Relaxed point defects in Bi4SiSe7 (P-3m1)

Each is one defect in a periodic cell, named by the atoms that it adds and removes. Nearby atoms may have rearranged, and its site needn't be the most stable one. Unless it was free, the lattice is the bulk crystal's, which may come from another functional.

One interstitial Ag atom (AgBi28Se49Si7, charge +1), loosely relaxed in r2SCAN+rVV10:
85
Lattice="8.185 7.0884 0 10.2313 -3.5442 0 2.0463 3.5442 -22.798" pbc="T T T"
Se 10.22 1.184 -21.38
Se 4.062 4.709 -21.396
Se 8.18 4.725 -21.397
Se 12.263 4.729 -21.404
Se 16.353 4.736 -21.394
Se 10.211 8.277 -21.4
Se 14.305 8.268 -21.4
Bi 6.124 5.895 -19.624
Bi 12.256 2.326 -19.413
Bi 4.039 2.35 -19.402
Bi 8.203 2.361 -19.425
Bi 10.236 5.866 -19.398
Bi 14.331 5.937 -19.391
Bi 18.388 5.937 -19.425
Se 6.104 3.54 -17.856
Se 8.151 7.086 -17.868
Se 12.239 -0.004 -17.793
Se 10.199 3.532 -17.795
Se 14.292 3.548 -17.848
Se 12.245 7.077 -17.798
Se 16.342 7.096 -17.795
Ag 6.132 5.899 -16.349
Se 6.159 1.172 -14.869
Se 10.251 1.189 -14.862
Se 12.289 4.732 -14.866
Se 10.259 8.276 -14.871
Se 14.344 1.192 -14.791
Se 8.193 4.724 -14.803
Se 16.397 4.717 -14.804
Bi 4.106 2.333 -13.26
Bi 8.182 2.325 -13.254
Bi 10.252 5.932 -13.261
Bi 14.301 5.912 -13.262
Bi 18.461 5.927 -13.257
Bi 12.248 2.393 -13.248
Bi 6.144 5.911 -13.077
Se 8.182 -0.007 -11.315
Se 12.281 -0.003 -11.315
Se 6.137 3.527 -11.296
Se 10.226 3.55 -11.312
Se 14.308 3.556 -11.294
Se 8.201 7.103 -11.292
Se 12.278 7.087 -11.323
Bi 10.225 1.179 -9.384
Bi 14.311 1.179 -9.35
Bi 2.047 1.192 -9.345
Bi 6.142 1.166 -9.345
Bi 8.18 4.719 -9.341
Bi 12.255 4.72 -9.341
Bi 16.365 4.728 -9.342
Se 10.22 -1.176 -7.782
Se 4.079 2.36 -7.776
Se 8.168 2.351 -7.783
Se 12.248 2.362 -7.784
Se 16.346 2.359 -7.776
Se 10.212 5.911 -7.771
Se 14.299 5.906 -7.772
Se 4.119 0.007 -5.087
Se 8.214 -0.004 -5.098
Se 12.316 0 -5.093
Se 6.171 3.531 -5.092
Se 10.254 3.543 -5.107
Se 14.355 3.539 -5.098
Se 8.219 7.089 -5.092
Bi 2.067 1.183 -3.505
Bi 6.154 1.188 -3.505
Bi 10.24 1.185 -3.524
Bi 14.336 1.171 -3.515
Bi 8.208 4.727 -3.516
Bi 12.289 4.724 -3.521
Bi 16.379 4.724 -3.525
Se 6.137 -1.215 -1.531
Se 10.238 -1.158 -1.529
Se 4.115 2.357 -1.542
Se 8.207 2.35 -1.531
Se 12.299 2.362 -1.53
Se 16.407 2.357 -1.524
Se 10.247 5.9 -1.535
Si 4.087 -0.025 -0.083
Si 8.283 0.014 -0.091
Si 12.266 0.016 -0.091
Si 10.241 3.537 -0.061
Si 6.145 3.552 -0.077
Si 14.276 3.611 -0.092
Si 8.14 7.012 -0.075

One interstitial Ag atom (AgBi28Se49Si7, charge +3), loosely relaxed in r2SCAN+rVV10:
85
Lattice="8.185 7.0884 0 10.2313 -3.5442 0 2.0463 3.5442 -22.798" pbc="T T T"
Si 12.386 7.486 -22.746
Si 16.69 6.926 -22.644
Si 2.111 3.479 -22.498
Ag 15.38 2.827 -22.281
Se 12.183 4.68 -21.371
Se 10.259 1.053 -21.276
Se 8.149 4.676 -21.331
Se 14.28 8.329 -21.307
Se 10.303 8.363 -21.32
Se 16.547 4.905 -21.168
Se 3.908 4.491 -21.063
Bi 14.368 5.906 -19.374
Bi 8.209 2.385 -19.28
Bi 12.341 2.314 -19.176
Bi 4.129 2.288 -19.107
Bi 6.151 5.873 -19.08
Bi 10.19 5.901 -19.089
Bi 18.481 5.962 -19.136
Se 14.334 3.583 -17.652
Se 16.302 7.071 -17.717
Se 6.176 3.512 -17.603
Se 10.167 3.523 -17.638
Se 12.273 6.948 -17.623
Se 8.167 7.053 -17.57
Se 12.333 0.04 -17.548
Se 6.157 1.138 -14.924
Se 10.238 1.145 -14.92
Se 4.131 4.703 -14.911
Se 8.207 4.691 -14.894
Se 12.292 4.681 -14.913
Se 16.399 4.686 -14.915
Se 10.256 8.234 -14.915
Bi 4.107 2.33 -13.341
Bi 8.188 2.32 -13.325
Bi 12.284 2.323 -13.335
Bi 6.149 5.879 -13.312
Bi 10.242 5.87 -13.325
Bi 14.331 5.868 -13.336
Bi 18.425 5.876 -13.33
Se 8.189 -0.045 -11.394
Se 12.284 -0.036 -11.395
Se 6.133 3.503 -11.392
Se 10.231 3.499 -11.398
Se 14.321 3.507 -11.392
Se 8.189 7.063 -11.387
Se 12.289 7.052 -11.398
Bi 2.051 1.143 -9.466
Bi 6.137 1.147 -9.457
Bi 10.227 1.138 -9.454
Bi 8.178 4.688 -9.464
Bi 12.269 4.686 -9.46
Bi 14.326 1.144 -9.448
Bi 16.363 4.687 -9.447
Se 10.227 -1.229 -7.876
Se 4.088 2.324 -7.864
Se 8.172 2.332 -7.871
Se 12.264 2.326 -7.864
Se 6.127 5.873 -7.869
Se 10.208 5.874 -7.888
Se 14.286 5.874 -7.874
Se 8.261 -0.057 -5.27
Se 10.287 3.597 -5.199
Se 14.378 3.572 -5.158
Se 4.039 0.035 -5.123
Se 12.359 -0.012 -5.136
Se 6.225 3.607 -5.117
Se 8.254 7.091 -5.124
Bi 10.255 1.202 -3.722
Bi 16.39 4.715 -3.718
Bi 6.252 1.184 -3.633
Bi 8.273 4.775 -3.556
Bi 12.268 4.813 -3.608
Bi 14.402 1.17 -3.501
Bi 2.1 1.274 -3.488
Se 4.318 2.311 -1.713
Se 6.17 -1.096 -1.508
Se 8.114 2.34 -1.549
Se 12.178 2.287 -1.506
Se 16.412 2.276 -1.502
Se 10.373 5.903 -1.495
Se 10.125 -0.951 -1.419
Si 11.434 0.505 -0.312
Si 6.343 3.61 -0.234
Si 4.36 -0.119 -0.108
Si 7.898 0.243 -0.085

One interstitial Ag atom (AgBi28Se49Si7, charge -1), loosely relaxed in r2SCAN+rVV10:
85
Lattice="8.185 7.0884 0 10.2313 -3.5442 0 2.0463 3.5442 -22.798" pbc="T T T"
Si 10.462 3.407 -22.743
Si 6.057 3.504 -22.727
Si 12.196 7.432 -22.692
Si 14.541 3.533 -22.606
Se 10.319 1.295 -21.325
Se 12.303 4.638 -21.322
Se 16.258 4.635 -21.29
Se 8.147 4.721 -21.337
Se 4.161 4.794 -21.321
Se 10.329 8.298 -21.291
Se 14.209 8.365 -21.334
Bi 10.252 5.921 -19.409
Bi 14.318 5.872 -19.354
Bi 4.077 2.363 -19.316
Bi 8.141 2.375 -19.293
Bi 12.285 2.397 -19.339
Bi 6.151 5.91 -19.348
Bi 18.446 5.917 -19.303
Se 10.192 3.548 -17.785
Se 8.215 7.132 -17.784
Se 12.242 7.08 -17.774
Se 16.364 7.085 -17.766
Se 12.205 -0.02 -17.738
Se 6.15 3.546 -17.714
Se 14.323 3.588 -17.742
Se 6.158 1.199 -15.06
Se 16.357 4.671 -15.058
Se 10.276 1.152 -15.045
Se 4.093 4.707 -15.028
Se 8.198 4.725 -15.049
Se 12.263 4.698 -15.043
Se 10.261 8.24 -15.041
Bi 4.107 2.324 -13.458
Bi 8.159 2.344 -13.463
Bi 6.141 5.889 -13.468
Bi 10.224 5.89 -13.453
Bi 14.334 5.867 -13.48
Bi 18.432 5.907 -13.475
Bi 12.259 2.354 -13.448
Se 12.196 -0.032 -11.563
Se 14.338 3.603 -11.555
Se 8.169 -0.029 -11.543
Se 6.177 3.465 -11.548
Se 10.229 3.544 -11.512
Se 8.173 7.053 -11.509
Se 12.256 7.057 -11.531
Ag 14.318 1.16 -10.474
Bi 6.093 1.122 -9.572
Bi 2.069 1.186 -9.597
Bi 10.193 1.18 -9.574
Bi 8.15 4.73 -9.555
Bi 12.264 4.67 -9.552
Bi 16.395 4.683 -9.541
Se 10.23 5.926 -8.052
Se 10.234 -1.157 -7.992
Se 8.104 2.319 -8.007
Se 14.332 5.836 -7.976
Se 4.071 1.857 -7.757
Bi 14.303 1.171 -7.746
Se 11.8 2.569 -7.731
Se 6.569 6.14 -7.704
Se 12.297 0.027 -5.057
Se 8.268 0.057 -5.094
Se 6.192 3.566 -5.063
Se 14.315 3.559 -5.091
Se 4.103 -0.005 -5.034
Se 10.188 3.557 -5.015
Se 8.304 7.127 -5.023
Bi 2.084 1.19 -3.47
Bi 6.183 1.198 -3.501
Bi 10.202 1.218 -3.498
Bi 14.32 1.231 -3.488
Bi 16.372 4.731 -3.505
Bi 8.184 4.719 -3.42
Bi 12.294 4.745 -3.423
Se 6.133 -1.278 -1.51
Se 10.137 -1.246 -1.496
Se 4.242 2.38 -1.467
Se 8.118 2.388 -1.495
Se 12.447 2.414 -1.503
Se 16.331 2.508 -1.479
Se 10.253 5.92 -1.452
Si 14.247 3.568 -0.285
Si 9.988 -3.378 -0.071
Si 6.154 3.187 -0.073

One interstitial Ag atom (AgBi28Se49Si7, atomic moments summing to 0.7 μB), relaxed in r2SCAN+rVV10:
85
Lattice="8.185 7.0884 0 10.2313 -3.5442 0 2.0463 3.5442 -22.798" pbc="T T T"
Si 10.429 3.426 -22.762
Si 6.092 3.517 -22.733
Si 12.207 7.366 -22.716
Si 14.514 3.536 -22.624
Se 10.304 1.269 -21.336
Se 16.279 4.647 -21.305
Se 8.15 4.723 -21.347
Se 12.294 4.665 -21.33
Se 4.144 4.783 -21.335
Se 10.302 8.288 -21.315
Se 14.232 8.351 -21.344
Bi 12.279 2.396 -19.355
Bi 6.144 5.913 -19.353
Bi 10.249 5.922 -19.401
Bi 14.323 5.874 -19.365
Bi 4.073 2.357 -19.337
Bi 8.149 2.369 -19.302
Bi 18.442 5.907 -19.318
Se 12.215 -0.016 -17.76
Se 10.195 3.545 -17.788
Se 14.315 3.581 -17.758
Se 8.203 7.122 -17.786
Se 12.245 7.084 -17.784
Se 16.36 7.084 -17.777
Se 6.139 3.539 -17.739
Se 6.144 1.184 -15.057
Se 8.193 4.718 -15.055
Se 12.281 4.707 -15.05
Se 16.365 4.678 -15.063
Se 10.264 1.162 -15.047
Se 4.097 4.707 -15.046
Se 10.255 8.25 -15.046
Bi 4.094 2.339 -13.463
Bi 12.269 2.349 -13.458
Bi 8.174 2.354 -13.472
Bi 6.134 5.886 -13.472
Bi 10.228 5.885 -13.459
Bi 14.323 5.878 -13.478
Bi 18.422 5.884 -13.484
Se 8.164 -0.021 -11.524
Se 12.211 -0.022 -11.528
Se 6.159 3.479 -11.518
Se 10.237 3.54 -11.528
Se 14.331 3.579 -11.521
Se 8.17 7.054 -11.525
Se 12.256 7.065 -11.537
Ag 14.313 1.169 -10.402
Bi 6.112 1.135 -9.577
Bi 2.024 1.169 -9.61
Bi 10.19 1.156 -9.596
Bi 8.177 4.693 -9.584
Bi 12.274 4.707 -9.563
Bi 16.379 4.7 -9.565
Se 10.223 -1.162 -7.994
Se 8.12 2.322 -8.005
Se 14.329 5.846 -7.975
Se 10.222 5.92 -8.041
Se 4.052 1.92 -7.82
Se 11.848 2.551 -7.791
Se 6.551 6.114 -7.773
Bi 14.316 1.189 -7.582
Se 8.259 0.052 -5.073
Se 14.332 3.533 -5.066
Se 4.115 -0.013 -5.033
Se 12.299 0.024 -5.016
Se 6.175 3.562 -5.036
Se 10.198 3.57 -5.012
Se 8.3 7.135 -5.017
Bi 2.096 1.183 -3.457
Bi 6.175 1.189 -3.49
Bi 10.199 1.229 -3.482
Bi 16.391 4.734 -3.476
Bi 14.323 1.228 -3.407
Bi 8.186 4.734 -3.417
Bi 12.292 4.736 -3.419
Se 6.142 -1.257 -1.505
Se 10.164 -1.23 -1.498
Se 4.217 2.377 -1.462
Se 8.141 2.387 -1.496
Se 12.411 2.414 -1.489
Se 16.343 2.487 -1.477
Se 10.249 5.909 -1.469
Si 14.254 3.578 -0.243
Si 10.036 -3.392 -0.052
Si 6.15 3.24 -0.056

One interstitial Ag atom (AgBi28Se49Si7, charge +2, atomic moments summing to 0.7 μB), loosely relaxed in r2SCAN+rVV10:
85
Lattice="8.185 7.0884 0 10.2313 -3.5442 0 2.0463 3.5442 -22.798" pbc="T T T"
Si 12.385 7.448 -22.756
Si 16.674 6.935 -22.646
Si 2.118 3.47 -22.52
Ag 15.421 2.848 -22.253
Se 12.167 4.747 -21.356
Se 10.256 1.057 -21.271
Se 8.162 4.658 -21.323
Se 14.284 8.307 -21.305
Se 10.299 8.357 -21.306
Se 3.922 4.483 -21.083
Se 16.553 4.933 -21.148
Bi 14.369 5.906 -19.364
Bi 8.219 2.375 -19.287
Bi 12.348 2.33 -19.223
Bi 4.12 2.297 -19.135
Bi 6.159 5.871 -19.101
Bi 10.181 5.904 -19.134
Bi 18.479 5.964 -19.147
Se 10.179 3.529 -17.668
Se 14.336 3.569 -17.669
Se 16.315 7.08 -17.707
Se 12.333 0.059 -17.577
Se 6.179 3.514 -17.623
Se 12.252 6.952 -17.641
Se 8.163 7.06 -17.586
Se 6.153 1.139 -14.923
Se 10.245 1.15 -14.92
Se 4.13 4.703 -14.91
Se 8.208 4.693 -14.901
Se 12.294 4.68 -14.916
Se 16.393 4.688 -14.918
Se 10.255 8.235 -14.918
Bi 4.105 2.332 -13.335
Bi 8.188 2.324 -13.327
Bi 12.285 2.328 -13.33
Bi 6.151 5.877 -13.314
Bi 10.241 5.87 -13.326
Bi 14.329 5.868 -13.332
Bi 18.425 5.878 -13.332
Se 8.187 -0.036 -11.395
Se 12.283 -0.032 -11.394
Se 6.133 3.507 -11.391
Se 10.23 3.503 -11.397
Se 14.322 3.506 -11.391
Se 8.194 7.061 -11.389
Se 12.287 7.055 -11.396
Bi 2.051 1.148 -9.464
Bi 6.134 1.147 -9.456
Bi 10.227 1.142 -9.457
Bi 8.179 4.691 -9.464
Bi 12.27 4.687 -9.458
Bi 16.364 4.687 -9.455
Bi 14.324 1.146 -9.449
Se 10.222 -1.223 -7.878
Se 4.085 2.33 -7.862
Se 8.171 2.333 -7.869
Se 12.26 2.328 -7.863
Se 6.126 5.876 -7.868
Se 10.207 5.877 -7.879
Se 14.292 5.871 -7.873
Se 8.255 -0.066 -5.244
Se 10.284 3.604 -5.18
Se 4.058 0.024 -5.121
Se 12.343 -0.014 -5.12
Se 6.209 3.604 -5.101
Se 14.372 3.555 -5.136
Se 8.25 7.104 -5.1
Bi 10.251 1.2 -3.694
Bi 16.373 4.72 -3.681
Bi 6.237 1.178 -3.617
Bi 12.272 4.809 -3.587
Bi 14.386 1.165 -3.484
Bi 2.109 1.274 -3.471
Bi 8.27 4.766 -3.541
Se 4.328 2.309 -1.702
Se 6.167 -1.109 -1.515
Se 10.161 -0.973 -1.497
Se 8.125 2.347 -1.54
Se 12.145 2.319 -1.522
Se 16.394 2.264 -1.498
Se 10.339 5.894 -1.502
Si 11.459 0.486 -0.297
Si 6.333 3.583 -0.243
Si 4.365 -0.128 -0.097
Si 7.948 0.205 -0.068
